Relaxed point defects in Cu4TiSe4 (I-42m)

Each is one defect in a periodic cell, named by the atoms that it adds and removes. Nearby atoms may have rearranged, and its site needn't be the most stable one. Unless it was free, the lattice is the bulk crystal's, which may come from another functional.

One Se vacancy (Cu24Se23Ti6, charge +2), relaxed in r2SCAN+rVV10:
53
Lattice="2.7966 -8.3897 -5.5808 2.7966 8.3897 -5.5808 8.3897 -2.7966 5.5808" pbc="T T T"
Cu 4.65 -0.916 -7.322
Se 7.054 -1.315 -7.104
Se 4.258 1.471 -7.07
Se 4.18 -4.233 -7.02
Ti 8.404 -2.757 -5.655
Cu 5.579 -2.7 -5.716
Cu 2.886 0.001 -5.654
Ti 2.83 -8.356 -5.57
Ti 2.818 -2.763 -5.584
Cu 8.361 0.031 -5.592
Ti 2.823 2.807 -5.611
Cu 5.622 2.778 -5.581
Cu 11.194 -2.826 -5.537
Ti 8.388 2.798 -5.536
Se 6.947 -4.18 -4.363
Se 12.665 -4.114 -4.152
Se 4.216 -1.396 -4.159
Se 9.762 -1.386 -4.205
Se 6.985 1.39 -4.158
Se 4.224 4.2 -4.205
Cu 8.323 -2.818 -2.883
Cu 2.827 2.787 -2.865
Cu 8.411 -8.324 -2.827
Cu 11.216 -5.518 -2.754
Cu 2.817 -2.83 -2.822
Cu 11.118 -0.004 -2.792
Cu 8.4 2.793 -2.805
Cu 5.614 5.561 -2.816
Cu 5.609 -0.016 -2.742
Cu 6.036 -5.137 -2.497
Se 9.74 -9.895 -1.439
Se 7.025 -6.973 -1.384
Se 4.212 -4.151 -1.371
Se 9.763 -4.164 -1.4
Se 1.305 -1.439 -1.428
Se 7.026 -1.402 -1.382
Se 4.205 1.415 -1.414
Se 9.787 1.419 -1.388
Se 7.025 4.207 -1.417
Cu 10.846 -8.212 -0.332
Cu 2.992 -0.297 -0.338
Cu 8.407 -5.58 0.025
Cu 5.619 -2.771 0.03
Ti 5.649 0.036 0.011
Cu 8.425 -0.009 0.01
Cu 5.654 2.805 -0.036
Cu 11.16 2.806 0.05
Se 9.797 -7.011 1.396
Se 7.007 -4.184 1.422
Se 4.2 -1.356 1.401
Se 9.844 -1.438 1.355
Se 7.049 1.436 1.405
Cu 8.41 -2.77 2.781

One Se vacancy (Cu24Se23Ti6, charge -2), relaxed in r2SCAN+rVV10:
53
Lattice="2.7966 -8.3897 -5.5808 2.7966 8.3897 -5.5808 8.3897 -2.7966 5.5808" pbc="T T T"
Cu 6.431 0.634 -8.79
Se 6.935 -1.328 -7.039
Se 4.206 1.368 -7.024
Se 4.189 -4.354 -6.89
Cu 8.363 -5.553 -5.573
Ti 2.829 -2.885 -5.565
Cu 5.587 -2.796 -5.64
Ti 8.344 -2.761 -5.6
Cu 11.174 -2.834 -5.57
Cu 8.344 -0.007 -5.558
Cu 5.58 2.786 -5.632
Cu 5.396 -7.628 -4.94
Cu 3.531 -5.934 -4.883
Se 6.952 -4.169 -4.159
Se 4.18 -1.398 -4.194
Se 9.777 -1.401 -4.172
Se 6.94 1.401 -4.169
Se 4.18 4.192 -4.222
Se 12.677 -4.096 -4.087
Cu 5.316 -5.942 -3.035
Cu 2.754 2.793 -2.882
Cu 8.396 -8.463 -2.841
Cu 11.287 -5.628 -2.759
Cu 2.708 -2.786 -2.831
Cu 8.38 -2.799 -2.792
Cu 11.182 0.004 -2.775
Cu 8.367 2.826 -2.847
Cu 5.533 5.605 -2.777
Cu 5.473 0.032 -2.721
Se 9.76 -9.814 -1.453
Se 6.91 -7.039 -1.476
Se 4.206 -4.293 -1.515
Se 9.777 -4.296 -1.401
Se 1.48 -1.354 -1.351
Se 6.903 -1.386 -1.388
Se 9.771 1.415 -1.416
Se 6.955 4.205 -1.412
Se 4.074 1.45 -1.318
Cu 11.187 -2.839 -0.074
Ti 11.177 -0.019 -0.051
Cu 8.401 -5.768 -0.021
Ti 5.587 -5.624 -0.037
Cu 5.482 -2.814 -0.031
Ti 5.492 0.044 0.03
Cu 8.348 0.001 -0.034
Cu 11.166 2.832 -0.008
Se 7.004 -4.218 1.337
Se 9.769 -1.434 1.333
Se 9.908 -7.187 1.356
Se 4.068 -1.365 1.353
Se 6.982 1.412 1.396
Cu 8.395 -2.868 2.788
Ti 8.327 -2.791 5.481

One Se vacancy (Cu24Se23Ti6, charge +1, atomic moments summing to 0.7 μB), loosely relaxed in r2SCAN+rVV10:
53
Lattice="2.7966 -8.3897 -5.5808 2.7966 8.3897 -5.5808 8.3897 -2.7966 5.5808" pbc="T T T"
Cu 4.656 -0.919 -7.388
Se 7.061 -1.31 -7.098
Se 4.267 1.463 -7.062
Se 4.189 -4.227 -7.018
Cu 5.58 -2.688 -5.728
Cu 2.895 -0.012 -5.672
Ti 2.821 -2.773 -5.586
Ti 8.403 -2.75 -5.649
Cu 8.372 0.031 -5.593
Ti 2.827 2.801 -5.608
Cu 5.625 2.777 -5.575
Cu 11.173 -2.794 -5.517
Ti 8.389 2.802 -5.538
Cu 2.79 5.584 -5.523
Se 6.941 -4.18 -4.364
Se 12.609 -4.166 -4.154
Se 4.221 -1.395 -4.167
Se 9.754 -1.376 -4.185
Se 6.992 1.388 -4.16
Se 4.228 4.191 -4.195
Cu 8.32 -2.828 -2.88
Cu 2.82 2.781 -2.858
Cu 8.403 -8.331 -2.831
Cu 2.807 -2.809 -2.82
Cu 11.147 0 -2.784
Cu 8.399 2.795 -2.8
Cu 5.615 5.574 -2.812
Cu 11.196 -5.537 -2.746
Cu 5.614 -0.018 -2.747
Cu 6.019 -5.14 -2.502
Se 9.723 -9.837 -1.441
Se 7.022 -6.963 -1.385
Se 9.752 -4.175 -1.391
Se 4.209 -4.15 -1.37
Se 1.338 -1.445 -1.44
Se 7.025 -1.406 -1.383
Se 4.221 1.421 -1.423
Se 9.795 1.416 -1.39
Se 7.028 4.225 -1.415
Cu 10.94 -8.249 -0.269
Cu 2.971 -0.242 -0.309
Cu 8.407 -5.587 0.04
Cu 5.615 -2.771 0.033
Ti 5.638 0.034 0.006
Cu 8.425 -0.007 0.007
Cu 5.657 2.812 -0.043
Se 9.845 -1.446 1.349
Se 9.813 -7.018 1.392
Se 7.002 -4.185 1.424
Se 4.191 -1.353 1.39
Se 7.036 1.432 1.395
Cu 8.406 -2.752 2.777
Ti 8.375 -2.798 5.546

One Se vacancy (Cu24Se23Ti6, charge -1, atomic moments summing to 0.8 μB), loosely relaxed in r2SCAN+rVV10:
53
Lattice="2.7966 -8.3897 -5.5808 2.7966 8.3897 -5.5808 8.3897 -2.7966 5.5808" pbc="T T T"
Cu 6.401 0.607 -8.778
Se 6.952 -1.374 -7.033
Se 4.2 1.365 -7.027
Se 4.199 -4.347 -6.892
Cu 8.372 -5.562 -5.554
Ti 2.812 -2.882 -5.584
Cu 5.585 -2.805 -5.632
Ti 8.358 -2.783 -5.588
Cu 8.344 -0.017 -5.591
Cu 5.571 2.783 -5.628
Cu 11.205 -2.821 -5.541
Cu 5.372 -7.667 -4.95
Cu 3.535 -5.892 -4.876
Se 6.945 -4.183 -4.154
Se 4.176 -1.405 -4.208
Se 9.762 -1.402 -4.171
Se 6.949 1.394 -4.192
Se 4.186 4.193 -4.212
Se 12.71 -4.084 -4.054
Cu 5.282 -5.954 -3.007
Cu 2.768 2.782 -2.882
Cu 8.366 2.815 -2.864
Cu 8.401 -8.469 -2.846
Cu 11.29 -5.635 -2.775
Cu 2.71 -2.778 -2.837
Cu 8.372 -2.806 -2.793
Cu 11.176 -0.002 -2.773
Cu 5.577 5.581 -2.765
Cu 5.469 0.04 -2.735
Se 6.912 -7.042 -1.479
Se 4.177 -4.281 -1.511
Se 9.777 -9.774 -1.41
Se 9.787 -4.294 -1.416
Se 1.459 -1.356 -1.378
Se 6.898 -1.386 -1.403
Se 9.775 1.423 -1.417
Se 6.99 4.198 -1.381
Se 4.077 1.45 -1.3
Ti 5.57 -5.617 -0.058
Cu 11.179 -2.834 -0.07
Cu 8.392 -5.742 -0.041
Cu 5.472 -2.806 -0.046
Ti 5.52 0.033 0.01
Cu 8.355 -0.004 -0.046
Ti 11.176 -0.012 -0.047
Cu 11.171 2.834 0.004
Se 6.986 -4.212 1.319
Se 9.763 -1.43 1.336
Se 4.056 -1.325 1.35
Se 9.889 -7.16 1.362
Se 6.99 1.397 1.394
Cu 8.362 -2.833 2.795
Ti 8.363 -2.789 5.493

One Cu vacancy (Cu23Se24Ti6, charge -1), relaxed in r2SCAN+rVV10:
53
Lattice="2.7966 -8.3897 -5.5808 2.7966 8.3897 -5.5808 8.3897 -2.7966 5.5808" pbc="T T T"
Ti 5.595 -0.001 -11.084
Se 4.203 -4.18 -6.994
Se 6.987 -1.394 -6.997
Se 4.195 1.388 -6.993
Cu 2.856 -5.603 -5.588
Cu 8.398 -5.591 -5.577
Ti 2.802 -2.797 -5.585
Cu 5.608 -2.785 -5.603
Ti 8.389 -2.791 -5.591
Cu 11.199 -2.838 -5.58
Cu 2.809 0.009 -5.596
Cu 8.382 -0.015 -5.608
Cu 5.581 2.778 -5.608
Se 4.19 -6.996 -4.159
Se 6.987 -4.197 -4.177
Se 12.597 -4.194 -4.175
Se 4.202 -1.392 -4.186
Se 9.799 -1.394 -4.191
Se 6.991 1.389 -4.196
Se 4.197 4.208 -4.2
Cu 8.396 -8.401 -2.812
Cu 5.567 -5.621 -2.768
Cu 11.21 -5.559 -2.783
Cu 2.793 -2.784 -2.815
Cu 8.396 -2.789 -2.822
Cu 5.592 0.001 -2.764
Cu 11.189 -0.014 -2.764
Cu 2.802 2.807 -2.822
Cu 8.39 2.797 -2.824
Cu 5.578 5.592 -2.764
Se 9.789 -9.786 -1.374
Se 6.995 -6.997 -1.397
Se 4.189 -4.194 -1.4
Se 9.788 -4.19 -1.401
Se 1.397 -1.4 -1.378
Se 6.991 -1.401 -1.398
Se 4.202 1.411 -1.405
Se 9.773 1.387 -1.418
Se 6.989 4.185 -1.41
Ti 5.593 -5.594 -0.004
Cu 8.398 -5.601 -0.008
Cu 5.587 -2.796 -0.009
Cu 2.782 0.044 -0.002
Ti 5.587 0.005 0.003
Cu 8.39 -0.006 0.001
Ti 11.184 -0.005 -0.01
Cu 11.143 2.801 -0.018
Se 9.803 -7.004 1.389
Se 6.997 -4.189 1.393
Se 4.185 -1.395 1.389
Se 9.783 -1.41 1.408
Se 6.995 1.398 1.406
Cu 8.377 -2.806 2.852

One Ti vacancy (Cu24Se24Ti5, charge -4), relaxed in r2SCAN+rVV10:
53
Lattice="2.7966 -8.3897 -5.5808 2.7966 8.3897 -5.5808 8.3897 -2.7966 5.5808" pbc="T T T"
Cu 5.606 -0.011 -8.619
Se 4.195 -4.235 -6.968
Se 6.993 -1.374 -6.991
Se 4.205 1.382 -6.997
Cu 2.828 -5.666 -5.564
Ti 2.803 -2.851 -5.579
Cu 5.608 -2.807 -5.625
Ti 8.406 -2.782 -5.582
Cu 11.25 -2.801 -5.592
Cu 8.419 0.006 -5.585
Cu 5.589 2.805 -5.599
Se 4.248 -6.987 -4.203
Se 6.997 -4.202 -4.185
Se 12.537 -4.22 -4.194
Se 4.21 -1.407 -4.208
Se 9.812 -1.408 -4.183
Se 6.998 1.401 -4.186
Se 4.186 4.216 -4.196
Cu 8.484 -8.486 -2.817
Cu 11.28 -5.549 -2.765
Cu 8.403 -2.804 -2.817
Cu 2.701 -2.703 -2.816
Cu 5.587 -0.001 -2.769
Cu 11.185 -0.001 -2.764
Cu 2.795 2.807 -2.834
Cu 8.401 2.819 -2.819
Cu 5.585 5.595 -2.766
Cu 5.495 -5.685 -2.747
Se 9.765 -9.747 -1.356
Se 7.022 -6.973 -1.381
Se 4.195 -4.172 -1.395
Se 9.784 -4.222 -1.385
Se 1.406 -1.428 -1.377
Se 6.975 -1.412 -1.397
Se 4.175 1.397 -1.42
Se 9.792 1.411 -1.404
Se 7.001 4.21 -1.408
Ti 5.616 -5.563 -0.004
Cu 5.573 -2.788 0.03
Cu 11.187 -2.801 -0.015
Cu 2.743 -0.012 -0.03
Ti 5.548 0.008 0.006
Cu 8.378 0.005 -0.021
Ti 11.182 0.002 -0.004
Cu 5.596 2.8 -0.047
Cu 11.16 2.865 0.002
Cu 8.4 -5.595 0.063
Se 9.812 -7.027 1.402
Se 7.011 -4.152 1.424
Se 4.171 -1.384 1.393
Se 9.771 -1.41 1.398
Se 6.976 1.408 1.382
Cu 8.393 -2.766 3.031

One Ti vacancy (Cu24Se24Ti5, charge -2, atomic moments summing to 1.7 μB), relaxed in r2SCAN+rVV10:
53
Lattice="2.7966 -8.3897 -5.5808 2.7966 8.3897 -5.5808 8.3897 -2.7966 5.5808" pbc="T T T"
Cu 5.599 0.007 -8.609
Se 4.196 -4.21 -6.969
Se 6.977 -1.378 -7.004
Se 4.209 1.378 -7.004
Cu 8.395 -5.584 -5.583
Ti 2.803 -2.812 -5.57
Cu 5.608 -2.801 -5.605
Ti 8.397 -2.782 -5.581
Cu 11.254 -2.789 -5.589
Cu 2.806 0.013 -5.578
Cu 8.393 0.004 -5.602
Ti 2.799 2.8 -5.586
Cu 5.594 2.791 -5.603
Cu 2.797 5.666 -5.57
Se 4.22 -6.973 -4.248
Se 6.995 -4.187 -4.17
Se 12.559 -4.209 -4.215
Se 4.205 -1.402 -4.184
Se 9.805 -1.393 -4.197
Se 6.996 1.399 -4.184
Se 4.196 4.209 -4.197
Cu 8.457 -8.484 -2.775
Cu 5.484 -5.7 -2.776
Cu 11.278 -5.534 -2.775
Cu 2.724 -2.753 -2.798
Cu 8.398 -2.781 -2.809
Cu 5.584 0.007 -2.759
Cu 11.177 -0.001 -2.759
Cu 2.806 2.807 -2.822
Cu 8.401 2.816 -2.817
Cu 5.584 5.584 -2.757
Se 9.798 -9.813 -1.381
Se 7.004 -6.988 -1.405
Se 4.197 -4.189 -1.406
Se 9.793 -4.2 -1.39
Se 1.397 -1.428 -1.377
Se 6.985 -1.39 -1.381
Se 4.184 1.407 -1.39
Se 9.79 1.412 -1.391
Se 6.996 4.198 -1.392
Cu 11.173 -8.45 -0.039
Ti 5.611 -5.575 0
Cu 8.405 -5.608 0.019
Cu 5.574 -2.789 0.01
Cu 2.734 -0.029 -0.035
Ti 5.568 0.009 0.023
Cu 8.389 0.022 0.017
Se 9.802 -7.027 1.389
Se 7.014 -4.167 1.404
Se 4.165 -1.394 1.394
Se 9.781 -1.404 1.41
Se 6.976 1.404 1.424
Cu 8.422 -2.803 2.97

One Ti vacancy (Cu24Se24Ti5, charge -3, atomic moments summing to 0.9 μB), relaxed in r2SCAN+rVV10:
53
Lattice="2.7966 -8.3897 -5.5808 2.7966 8.3897 -5.5808 8.3897 -2.7966 5.5808" pbc="T T T"
Cu 5.605 0.006 -8.625
Se 4.194 -4.212 -6.973
Se 6.979 -1.377 -7.002
Se 4.212 1.378 -6.995
Ti 2.801 -2.836 -5.57
Cu 5.609 -2.803 -5.614
Ti 8.399 -2.782 -5.582
Cu 11.25 -2.773 -5.607
Cu 2.813 -0.001 -5.578
Cu 8.396 0.004 -5.598
Cu 5.592 2.8 -5.594
Cu 2.792 5.665 -5.574
Se 4.241 -6.968 -4.236
Se 6.997 -4.196 -4.176
Se 12.536 -4.207 -4.222
Se 4.21 -1.414 -4.19
Se 9.804 -1.401 -4.19
Se 6.995 1.398 -4.182
Se 4.187 4.217 -4.192
Cu 8.465 -8.476 -2.792
Cu 11.288 -5.515 -2.765
Cu 8.399 -2.793 -2.811
Cu 2.718 -2.747 -2.802
Cu 5.586 -0.002 -2.762
Cu 11.178 -0.009 -2.757
Cu 2.801 2.805 -2.823
Cu 8.401 2.814 -2.814
Cu 5.582 5.589 -2.759
Cu 5.479 -5.707 -2.742
Se 9.798 -9.788 -1.389
Se 7.014 -6.988 -1.392
Se 4.195 -4.181 -1.397
Se 9.791 -4.206 -1.38
Se 1.406 -1.429 -1.383
Se 6.985 -1.398 -1.38
Se 4.181 1.397 -1.407
Se 9.792 1.411 -1.395
Se 6.998 4.208 -1.402
Cu 11.19 -8.455 -0.023
Ti 5.613 -5.572 0.004
Cu 8.405 -5.605 0.038
Cu 5.572 -2.787 0.022
Cu 2.736 -0.033 -0.03
Ti 5.559 0.012 0.016
Cu 8.381 0.025 0.012
Ti 11.187 0.006 -0.005
Cu 5.592 2.806 -0.032
Se 9.801 -7.036 1.396
Se 7.012 -4.165 1.411
Se 4.165 -1.386 1.399
Se 9.783 -1.404 1.399
Se 6.969 1.417 1.404
Cu 8.415 -2.798 2.982

One Ti vacancy (Cu24Se24Ti5, charge -1, atomic moments summing to 0.9 μB), relaxed in r2SCAN+rVV10:
53
Lattice="2.7966 -8.3897 -5.5808 2.7966 8.3897 -5.5808 8.3897 -2.7966 5.5808" pbc="T T T"
Cu 5.598 0.01 -8.612
Se 4.198 -4.2 -6.978
Se 6.967 -1.384 -7.013
Se 4.213 1.374 -7.001
Cu 8.395 -5.58 -5.572
Ti 2.806 -2.803 -5.565
Cu 5.609 -2.802 -5.602
Ti 8.394 -2.786 -5.58
Cu 11.254 -2.771 -5.604
Cu 2.816 0.012 -5.572
Cu 8.378 0 -5.613
Ti 2.8 2.8 -5.585
Cu 5.597 2.786 -5.601
Cu 2.815 5.672 -5.569
Se 4.219 -6.964 -4.259
Se 6.993 -4.185 -4.163
Se 12.56 -4.2 -4.239
Se 4.209 -1.403 -4.174
Se 9.806 -1.388 -4.205
Se 6.994 1.394 -4.179
Se 4.198 4.213 -4.197
Cu 8.427 -8.464 -2.765
Cu 5.474 -5.709 -2.77
Cu 11.29 -5.514 -2.778
Cu 2.741 -2.775 -2.795
Cu 8.399 -2.773 -2.81
Cu 11.175 -0.006 -2.753
Cu 2.811 2.802 -2.822
Cu 8.404 2.811 -2.814
Cu 5.585 5.577 -2.752
Cu 5.581 0.008 -2.749
Se 9.801 -9.821 -1.399
Se 6.994 -6.989 -1.404
Se 4.196 -4.194 -1.407
Se 9.799 -4.193 -1.391
Se 1.394 -1.428 -1.388
Se 6.991 -1.385 -1.372
Se 4.185 1.408 -1.378
Se 9.79 1.411 -1.384
Se 6.996 4.193 -1.389
Cu 11.17 -8.457 -0.067
Ti 5.607 -5.578 0.016
Cu 8.412 -5.611 0.011
Cu 5.57 -2.788 0.002
Cu 2.722 -0.038 -0.038
Ti 5.577 0.011 0.03
Cu 8.389 0.027 0.037
Se 9.805 -7.042 1.383
Se 7.016 -4.168 1.399
Se 4.154 -1.393 1.395
Se 9.785 -1.409 1.411
Se 6.976 1.408 1.44
Cu 8.422 -2.805 2.963

One interstitial Se atom (Cu24Se25Ti6, charge -2), relaxed in r2SCAN+rVV10:
55
Lattice="2.7966 -8.3897 -5.5808 2.7966 8.3897 -5.5808 8.3897 -2.7966 5.5808" pbc="T T T"
Cu 5.93 0.454 -8.299
Se 4.329 -4.167 -6.968
Se 7.032 -1.395 -6.964
Se 4.255 1.398 -6.868
Ti 2.844 -8.27 -5.591
Ti 2.879 -2.773 -5.637
Ti 8.413 -2.844 -5.569
Ti 8.338 2.796 -5.58
Cu 5.541 2.859 -5.56
Cu 8.306 -5.641 -5.514
Cu 11.229 -2.8 -5.537
Cu 5.638 -2.737 -5.53
Cu 8.352 -0.029 -5.49
Cu 2.89 5.836 -5.245
Se 4.387 -6.828 -4.39
Se 9.774 -1.445 -4.181
Se 4.205 -1.34 -4.178
Se 6.948 1.434 -4.18
Se 6.972 -4.173 -4.129
Se 4.222 4.173 -4.121
Se 9.253 -7.174 -3.888
Se 12.797 -3.711 -3.892
Cu 11.512 -0.276 -2.96
Cu 2.806 2.723 -2.868
Cu 11.415 -5.585 -2.799
Cu 8.378 -2.795 -2.779
Cu 2.792 -2.743 -2.844
Cu 5.665 0.001 -2.751
Cu 8.413 2.789 -2.822
Cu 7.926 -8.748 -2.735
Cu 5.585 -5.646 -2.719
Cu 5.633 5.509 -2.68
Se 10.088 1.284 -2.099
Se 4.154 -4.216 -1.458
Se 9.851 -4.238 -1.509
Se 4.2 1.385 -1.455
Se 9.737 -9.766 -1.428
Se 1.291 -1.455 -1.425
Se 7.06 -1.349 -1.35
Se 6.953 -7.037 -1.322
Se 7.035 4.097 -1.311
Cu 2.753 -0.052 -0.163
Cu 11.212 -8.342 -0.141
Cu 8.414 -5.568 -0.063
Cu 5.612 -2.833 -0.144
Cu 11.167 -2.774 -0.058
Ti 5.438 -0.091 0.017
Ti 10.889 0.284 -0.047
Cu 8.106 -0.101 0.414
Se 9.133 2.016 0.595
Se 3.991 -1.625 1.21
Se 9.866 -6.963 1.296
Se 6.973 -4.159 1.315
Se 9.802 -1.502 1.409
Cu 8.305 -2.819 2.798

One interstitial Se atom (Cu24Se25Ti6, charge -1, atomic moments summing to 0.8 μB), loosely relaxed in r2SCAN+rVV10:
55
Lattice="2.7966 -8.3897 -5.5808 2.7966 8.3897 -5.5808 8.3897 -2.7966 5.5808" pbc="T T T"
Cu 5.867 0.33 -8.314
Se 7.03 -1.386 -6.953
Se 4.365 -4.186 -6.908
Se 4.24 1.381 -6.897
Ti 2.858 -8.259 -5.618
Ti 2.893 -2.772 -5.61
Ti 8.424 -2.811 -5.553
Ti 8.339 2.802 -5.583
Cu 8.323 -5.629 -5.513
Cu 11.225 -2.778 -5.544
Cu 5.659 -2.728 -5.499
Cu 8.379 -0.006 -5.507
Cu 5.525 2.833 -5.55
Se 4.336 -6.844 -4.329
Se 9.8 -1.395 -4.161
Se 4.22 -1.337 -4.163
Se 6.965 1.433 -4.17
Se 4.164 4.221 -4.218
Se 7.004 -4.161 -4.119
Se 12.79 -3.816 -4.016
Se 9.266 -7.185 -3.908
Cu 11.477 -0.188 -2.914
Cu 2.83 2.769 -2.875
Cu 8.425 -2.785 -2.776
Cu 2.802 -2.749 -2.836
Cu 8.407 2.796 -2.809
Cu 7.929 -8.749 -2.735
Cu 5.601 -5.603 -2.743
Cu 11.428 -5.602 -2.71
Cu 5.67 0.017 -2.749
Cu 5.564 5.492 -2.695
Se 10.19 1.471 -1.968
Se 9.866 -4.236 -1.49
Se 1.36 -1.369 -1.463
Se 9.74 -9.751 -1.431
Se 4.142 -4.226 -1.45
Se 7.032 -1.385 -1.363
Se 4.209 1.41 -1.45
Se 6.959 -7.009 -1.345
Se 7.017 4.125 -1.319
Cu 11.201 -8.339 -0.113
Cu 8.417 -5.562 -0.058
Cu 5.584 -2.837 -0.121
Cu 2.77 0.002 -0.119
Cu 11.128 2.917 -0.067
Cu 11.185 -2.776 -0.04
Ti 5.427 -0.094 0.001
Ti 10.936 0.169 -0.035
Cu 8.093 -0.221 0.406
Se 9.076 1.886 0.723
Se 3.973 -1.616 1.223
Se 9.863 -6.955 1.306
Se 6.971 -4.158 1.321
Se 9.836 -1.523 1.439
Cu 8.296 -2.8 2.784

One interstitial Cu atom (Cu25Se24Ti6, charge +1), relaxed in r2SCAN+rVV10:
55
Lattice="2.7966 -8.3897 -5.5808 2.7966 8.3897 -5.5808 8.3897 -2.7966 5.5808" pbc="T T T"
Ti 5.593 -0.017 -11.147
Cu 5.605 0.022 -8.395
Se 6.997 -1.37 -6.979
Se 4.228 1.431 -6.995
Se 4.268 -4.179 -6.933
Cu 2.89 -0.041 -5.693
Ti 2.787 -2.79 -5.558
Ti 8.39 -2.781 -5.58
Cu 8.416 0.008 -5.58
Ti 2.811 2.806 -5.601
Cu 5.612 2.808 -5.563
Cu 11.139 -2.895 -5.473
Cu 5.629 -2.699 -5.505
Se 4.196 -6.976 -4.205
Se 6.979 -4.188 -4.181
Se 12.616 -4.227 -4.154
Se 4.174 -1.375 -4.157
Se 9.793 -1.391 -4.16
Se 7.003 1.393 -4.183
Se 4.195 4.2 -4.178
Cu 2.774 2.774 -2.854
Cu 8.395 -8.343 -2.841
Cu 5.581 -5.595 -2.767
Cu 2.786 -2.809 -2.804
Cu 8.389 -2.795 -2.813
Cu 5.61 0.006 -2.776
Cu 11.185 0.007 -2.768
Cu 8.398 2.806 -2.821
Cu 5.588 5.602 -2.765
Cu 11.213 -5.623 -2.741
Se 9.699 -9.838 -1.373
Se 6.993 -6.986 -1.406
Se 4.195 -4.185 -1.399
Se 9.794 -4.205 -1.417
Se 1.389 -1.407 -1.4
Se 6.997 -1.397 -1.398
Se 4.159 1.37 -1.431
Se 9.781 1.401 -1.404
Se 6.986 4.19 -1.407
Cu 5.485 2.843 -0.108
Cu 11.164 -8.401 -0.041
Ti 5.596 -5.587 -0.002
Cu 8.391 -5.594 -0.015
Cu 5.602 -2.794 -0.007
Cu 2.786 -0.017 -0.006
Ti 5.575 -0.005 -0.024
Cu 8.391 0.007 0.004
Cu 11.19 2.782 -0.016
Se 9.812 -1.478 1.338
Se 6.956 1.486 1.344
Se 9.782 -7.002 1.386
Se 7.003 -4.187 1.393
Se 4.201 -1.399 1.397
Cu 8.37 -2.798 2.829
Cu 8.378 -0.004 2.784

One interstitial Ti atom (Cu24Se24Ti7, charge +4), relaxed in r2SCAN+rVV10:
55
Lattice="2.7966 -8.3897 -5.5808 2.7966 8.3897 -5.5808 8.3897 -2.7966 5.5808" pbc="T T T"
Cu 5.602 0.04 -8.377
Se 4.276 -4.214 -6.984
Se 6.98 -1.387 -7
Se 4.209 1.445 -6.996
Cu 2.909 -0.042 -5.698
Ti 8.387 -2.777 -5.592
Cu 8.371 -0.002 -5.594
Cu 5.614 2.798 -5.577
Ti 8.369 2.784 -5.588
Ti 2.832 2.855 -5.62
Ti 2.845 -8.391 -5.549
Cu 2.789 -5.579 -5.528
Cu 11.13 -2.859 -5.469
Cu 5.63 -2.709 -5.522
Se 4.209 -6.974 -4.173
Se 6.98 -4.205 -4.199
Se 12.618 -4.171 -4.171
Se 4.171 -1.394 -4.175
Se 9.768 -1.378 -4.168
Se 6.987 1.387 -4.181
Se 4.216 4.214 -4.194
Cu 8.304 -8.35 -2.852
Cu 2.888 2.747 -2.851
Cu 5.589 -5.579 -2.769
Cu 2.794 -2.798 -2.786
Cu 8.387 -2.811 -2.824
Cu 5.621 -0.007 -2.795
Cu 11.153 -0.005 -2.784
Cu 8.383 2.789 -2.818
Cu 5.591 5.595 -2.767
Cu 11.254 -5.524 -2.737
Se 9.699 -9.775 -1.394
Se 6.967 -7.003 -1.415
Se 4.188 -4.187 -1.409
Se 9.779 -4.193 -1.395
Se 1.403 -1.398 -1.376
Se 6.993 -1.425 -1.415
Se 4.214 1.366 -1.414
Se 9.787 1.413 -1.409
Se 7.013 4.205 -1.407
Cu 8.388 -0.009 -0.057
Cu 5.53 2.848 -0.102
Cu 8.358 -5.622 -0.025
Ti 11.126 -5.578 0.042
Cu 5.608 -2.833 -0.011
Ti 5.573 -0.069 -0.042
Cu 2.807 0.021 0.007
Cu 11.175 2.812 -0.002
Se 9.765 -6.976 1.42
Se 6.995 -4.215 1.394
Se 9.791 -1.477 1.397
Se 4.184 -1.421 1.37
Se 7.004 1.472 1.398
Cu 8.324 -2.875 2.843
Ti 8.389 -0.011 2.789

One interstitial Ti atom (Cu24Se24Ti7, charge +3, atomic moments summing to 0.9 μB), relaxed in r2SCAN+rVV10:
55
Lattice="2.7966 -8.3897 -5.5808 2.7966 8.3897 -5.5808 8.3897 -2.7966 5.5808" pbc="T T T"
Cu 5.608 0.036 -8.384
Se 6.988 -1.378 -6.991
Se 4.221 1.442 -7
Se 4.289 -4.197 -6.948
Cu 2.912 -0.041 -5.707
Ti 2.836 -8.399 -5.554
Ti 8.388 -2.776 -5.585
Cu 8.384 0.006 -5.586
Ti 2.829 2.84 -5.613
Cu 5.615 2.803 -5.576
Ti 8.374 2.791 -5.586
Cu 2.788 -5.585 -5.54
Cu 11.128 -2.881 -5.454
Cu 5.634 -2.696 -5.508
Se 4.21 -6.976 -4.18
Se 6.978 -4.198 -4.193
Se 12.627 -4.193 -4.164
Se 4.17 -1.38 -4.17
Se 9.774 -1.38 -4.162
Se 6.99 1.392 -4.181
Se 4.216 4.21 -4.19
Cu 8.31 -8.351 -2.858
Cu 2.871 2.755 -2.856
Cu 5.59 -5.582 -2.768
Cu 2.798 -2.797 -2.794
Cu 8.388 -2.808 -2.82
Cu 5.618 -0.002 -2.791
Cu 11.167 -0.005 -2.778
Cu 8.386 2.796 -2.819
Cu 5.589 5.597 -2.763
Cu 11.243 -5.535 -2.732
Se 9.685 -9.798 -1.369
Se 6.975 -6.997 -1.409
Se 4.19 -4.187 -1.409
Se 9.783 -4.191 -1.401
Se 1.4 -1.412 -1.382
Se 6.991 -1.418 -1.418
Se 4.189 1.356 -1.425
Se 9.785 1.406 -1.411
Se 7.003 4.202 -1.404
Cu 8.386 -0.01 -0.052
Cu 5.493 2.853 -0.122
Cu 8.368 -5.614 -0.02
Ti 11.139 -5.575 0.036
Cu 5.603 -2.823 -0.014
Ti 5.571 -0.051 -0.038
Cu 2.798 0.003 -0.003
Cu 11.181 2.798 -0.007
Se 9.774 -6.981 1.416
Se 6.995 -4.204 1.391
Se 9.798 -1.492 1.366
Se 4.182 -1.418 1.373
Se 6.981 1.492 1.363
Ti 8.386 -0.007 2.788
Cu 8.339 -2.876 2.852
